Relaxed structures: Ta7Nb9

One point defect at a time was put into Ta7Nb9: Nb vacancy (next to 8 Nb); Nb vacancy (next to 1 Nb and 7 Ta); Ta vacancy (site 1 of 3). The perfect cell has 32 atoms. Its lattice was held, and the atoms relaxed.

Ta7Nb9 (Pm-3m), relaxed in r2SCAN:
{"group": "Pm-3m", "cell": {"a": 6.612}, "sites": [["Nb", "1b", 0.5, 0.5, 0.5], ["Nb", "8g", 0.2504, 0.2504, 0.2504], ["Ta", "1a", 0, 0, 0], ["Ta", "3c", 0, 0.5, 0.5], ["Ta", "3d", 0, 0, 0.5]]}

Ta7Nb9 (Pm-3m), relaxed in PBEsol:
{"group": "Pm-3m", "cell": {"a": 6.554}, "sites": [["Nb", "1b", 0.5, 0.5, 0.5], ["Nb", "8g", 0.2504, 0.2504, 0.2504], ["Ta", "1a", 0, 0, 0], ["Ta", "3c", 0, 0.5, 0.5], ["Ta", "3d", 0, 0, 0.5]]}

A neutral Nb vacancy (next to 8 Nb) in Ta7Nb9 (Pm-3m), 32-atom cell, relaxed in r2SCAN:
{"group": "Fm-3m", "cell": {"a": 13.224}, "sites": [["Nb", "4a", 0, 0, 0], ["Nb", "32f", 0.1175, 0.1175, 0.3825], ["Nb", "32f", 0.128, 0.128, 0.128], ["Ta", "8c", 0.25, 0.25, 0.25], ["Ta", "24d", 0, 0.25, 0.25], ["Ta", "24e", 0, 0, 0.2424]]}

A neutral Nb vacancy (next to 8 Nb) in Ta7Nb9 (Pm-3m), 32-atom cell, relaxed in PBEsol:
{"group": "Fm-3m", "cell": {"a": 13.107}, "sites": [["Nb", "4a", 0, 0, 0], ["Nb", "32f", 0.1181, 0.1181, 0.3819], ["Nb", "32f", 0.1278, 0.1278, 0.1278], ["Ta", "8c", 0.25, 0.25, 0.25], ["Ta", "24d", 0, 0.25, 0.25], ["Ta", "24e", 0, 0, 0.243]]}

A neutral Nb vacancy (next to 1 Nb and 7 Ta) in Ta7Nb9 (Pm-3m), 32-atom cell, relaxed in r2SCAN:
{"group": "R3m", "cell": {"a": 9.35, "c": 22.904}, "sites": [["Nb", "3a", 0, 0, 0.1261], ["Nb", "3a", 0, 0, 0.2474], ["Nb", "3a", 0, 0, 0.3749], ["Nb", "3a", 0, 0, 0.6242], ["Nb", "3a", 0, 0, 0.7556], ["Nb", "9b", 0.0001, 0.5, 0.3749], ["Nb", "9b", 0.0006, 0.5003, 0.8751], ["Nb", "9b", 0.008, 0.504, 0.1229], ["Nb", "9b", 0.1712, 0.3423, 0.9605], ["Ta", "3a", 0, 0, 0.5025], ["Ta", "3a", 0, 0, 0.9944], ["Ta", "9b", 0.0079, 0.5039, 0.751], ["Ta", "9b", 0.0168, 0.5084, 0.5022], ["Ta", "9b", 0.1705, 0.3411, 0.3324], ["Ta", "9b", 0.1753, 0.3506, 0.5811]]}

A neutral Nb vacancy (next to 1 Nb and 7 Ta) in Ta7Nb9 (Pm-3m), 32-atom cell, relaxed in PBEsol:
{"group": "R3m", "cell": {"a": 9.268, "c": 22.702}, "sites": [["Nb", "3a", 0, 0, 0.1257], ["Nb", "3a", 0, 0, 0.2474], ["Nb", "3a", 0, 0, 0.375], ["Nb", "3a", 0, 0, 0.6245], ["Nb", "3a", 0, 0, 0.7553], ["Nb", "9b", 0, 0.5, 0.3749], ["Nb", "9b", 0.0007, 0.5003, 0.8751], ["Nb", "9b", 0.0074, 0.5037, 0.123], ["Nb", "9b", 0.171, 0.342, 0.9603], ["Ta", "3a", 0, 0, 0.5026], ["Ta", "3a", 0, 0, 0.9945], ["Ta", "9b", 0.0074, 0.5037, 0.751], ["Ta", "9b", 0.0155, 0.5078, 0.502], ["Ta", "9b", 0.1703, 0.3406, 0.3325], ["Ta", "9b", 0.1746, 0.3492, 0.5813]]}

A neutral Ta vacancy (site 1 of 3) in Ta7Nb9 (Pm-3m), 32-atom cell, relaxed in r2SCAN:
{"group": "Fm-3m", "cell": {"a": 13.224}, "sites": [["Nb", "8c", 0.25, 0.25, 0.25], ["Nb", "32f", 0.1172, 0.1172, 0.1172], ["Nb", "32f", 0.1283, 0.1283, 0.3717], ["Ta", "4b", 0, 0, 0.5], ["Ta", "24d", 0, 0.25, 0.25], ["Ta", "24e", 0, 0, 0.2586]]}

A neutral Ta vacancy (site 1 of 3) in Ta7Nb9 (Pm-3m), 32-atom cell, relaxed in PBEsol:
{"group": "Fm-3m", "cell": {"a": 13.107}, "sites": [["Nb", "8c", 0.25, 0.25, 0.25], ["Nb", "32f", 0.1178, 0.1178, 0.1178], ["Nb", "32f", 0.1282, 0.1282, 0.3718], ["Ta", "4b", 0, 0, 0.5], ["Ta", "24d", 0, 0.25, 0.25], ["Ta", "24e", 0, 0, 0.2579]]}
